Relaxed structures: PbSnO3/Sr0.5Ca0.5SnO3 on Sr0.5Ca0.5SnO3(001)

Each layer is strained to the substrate's lattice, and an alloy is one ordered cell. In a superlattice, the layers' middles were held while the interfaces relaxed.

Bulk PbSnO3, strained in its (001) plane, started from a⁻a⁻c⁺ tilts (PbSnO3), relaxed in r2SCAN:
{"group": "Pnma", "cell": {"a": 5.658, "b": 8.305, "c": 5.658}, "sites": [["O", "4c", 0.007, 0.25, 0.0533], ["O", "8d", 0.2069, 0.0233, 0.7063], ["Pb", "4c", 0.0182, 0.75, 0.5034], ["Sn", "4a", 0, 0, 0]]}

Bulk PbSnO3, strained in its (001) plane, started from a⁻a⁻c⁻ tilts (PbSnO3), relaxed in r2SCAN:
{"group": "C2/c", "cell": {"a": 10.025, "b": 5.658, "c": 5.658, "beta": 123.9}, "sites": [["O", "4e", 0, 0.29, 0.25], ["O", "8f", 0.2371, 0.0483, 0.1892], ["Pb", "4e", 0, 0.2611, 0.75], ["Sn", "4d", 0.25, 0.25, 0.5]]}

A superlattice of the two layers (6 Ca, 72 O, 11 Pb, 24 Sn and 7 Sr atoms), relaxed in r2SCAN:
120
Lattice="5.658 0 0 0 5.658 0 0 -0.1826 48.9247" pbc="T T T"
Sn 5.639 0.02 0.011
Sn 2.836 2.849 0.009
O 3.952 1.14 0.194
O 4.514 3.978 0.249
Pb 2.788 0.026 2.082
O 0.273 0.095 2.078
O 2.551 2.693 2.081
Pb 0.027 2.789 2.108
O 4 4.452 3.996
O 4.498 1.636 4.069
Sn 2.818 2.792 4.159
Sn 0.008 5.628 4.16
O 1.681 1.114 4.34
O 1.142 3.941 4.251
Pb 5.597 2.821 6.237
O 3.057 2.863 6.239
O 5.432 5.523 6.241
Pb 2.891 5.567 6.252
O 1.141 1.62 8.214
O 1.688 4.449 8.214
Sn 2.829 2.763 8.321
Sn 0 5.592 8.321
O 3.97 1.076 8.428
O 4.517 3.905 8.428
Pb 0.063 2.746 10.401
O 2.603 2.746 10.401
O 0.226 5.575 10.401
Pb 2.766 5.575 10.401
O 4.517 1.587 12.375
O 3.97 4.416 12.375
Sn 2.829 2.729 12.482
Sn 0 5.558 12.482
O 1.688 1.043 12.589
O 1.141 3.872 12.589
O 3.055 2.713 14.562
Pb 5.595 2.713 14.562
Pb 2.892 5.542 14.562
O 5.432 5.542 14.562
O 1.134 1.563 16.546
O 1.684 4.385 16.502
Sn 2.826 2.699 16.637
Sn 0.001 5.531 16.638
O 4.515 3.843 16.742
O 3.975 1.02 16.756
Pb 0.055 2.72 18.693
O 2.583 2.752 18.709
O 0.231 5.446 18.712
Pb 2.77 5.49 18.729
O 4.493 1.511 20.641
O 3.958 4.364 20.653
Sn 2.832 2.675 20.782
Sn 5.642 5.502 20.786
O 1.663 1.004 20.927
O 1.18 3.858 20.954
O 3.116 2.655 22.845
Pb 5.618 2.676 22.838
O 5.369 5.42 22.847
Sr 2.829 5.514 22.829
O 1.178 1.443 24.629
O 1.695 4.313 24.675
Sn 2.815 2.62 24.903
Sn 0.013 5.439 24.896
O 4.006 0.971 25.106
O 4.505 3.776 25.251
O 0.38 0.027 26.906
Ca 5.637 2.402 26.901
O 2.332 2.672 26.908
Sr 2.858 5.282 26.884
O 4.514 3.784 28.493
O 3.998 0.984 28.616
Sn 2.836 2.642 28.905
Sn 5.653 5.464 28.905
O 1.657 4.289 29.19
O 1.147 1.488 29.293
Sr 2.792 0.018 30.899
O 3.358 2.599 30.902
Ca 0.048 2.869 30.898
O 5.24 5.228 30.902
O 1.151 1.492 32.493
O 1.654 4.294 32.606
Sn 2.829 2.646 32.899
Sn 0 5.475 32.899
O 4.004 0.999 33.193
O 4.507 3.801 33.305
O 0.416 0.057 34.902
Ca 5.612 2.419 34.902
O 2.303 2.69 34.902
Sr 2.865 5.273 34.902
O 4.507 3.801 36.5
O 4.004 0.999 36.612
Sn 2.829 2.646 36.906
Sn 0 5.475 36.906
O 1.654 4.294 37.199
O 1.151 1.492 37.311
Sr 2.793 0.02 38.909
O 3.355 2.603 38.909
Ca 0.046 2.874 38.909
O 5.242 5.236 38.909
O 1.149 1.492 40.503
O 1.651 4.296 40.619
Sn 2.826 2.647 40.911
Sn 5.654 5.478 40.911
O 3.999 1 41.204
O 4.503 3.804 41.321
O 0.406 0.065 42.914
Ca 5.605 2.425 42.922
O 2.298 2.687 42.911
Sr 2.859 5.275 42.917
O 4.501 3.799 44.529
O 3.987 0.995 44.641
Sn 2.81 2.647 44.915
Sn 5.653 5.481 44.916
O 1.655 4.309 45.191
O 1.129 1.506 45.324
Sr 2.788 0.003 46.934
O 3.301 2.619 46.919
Ca 0 2.874 46.933
O 5.28 5.253 46.92
O 1.147 1.499 48.58
O 1.646 4.303 48.73
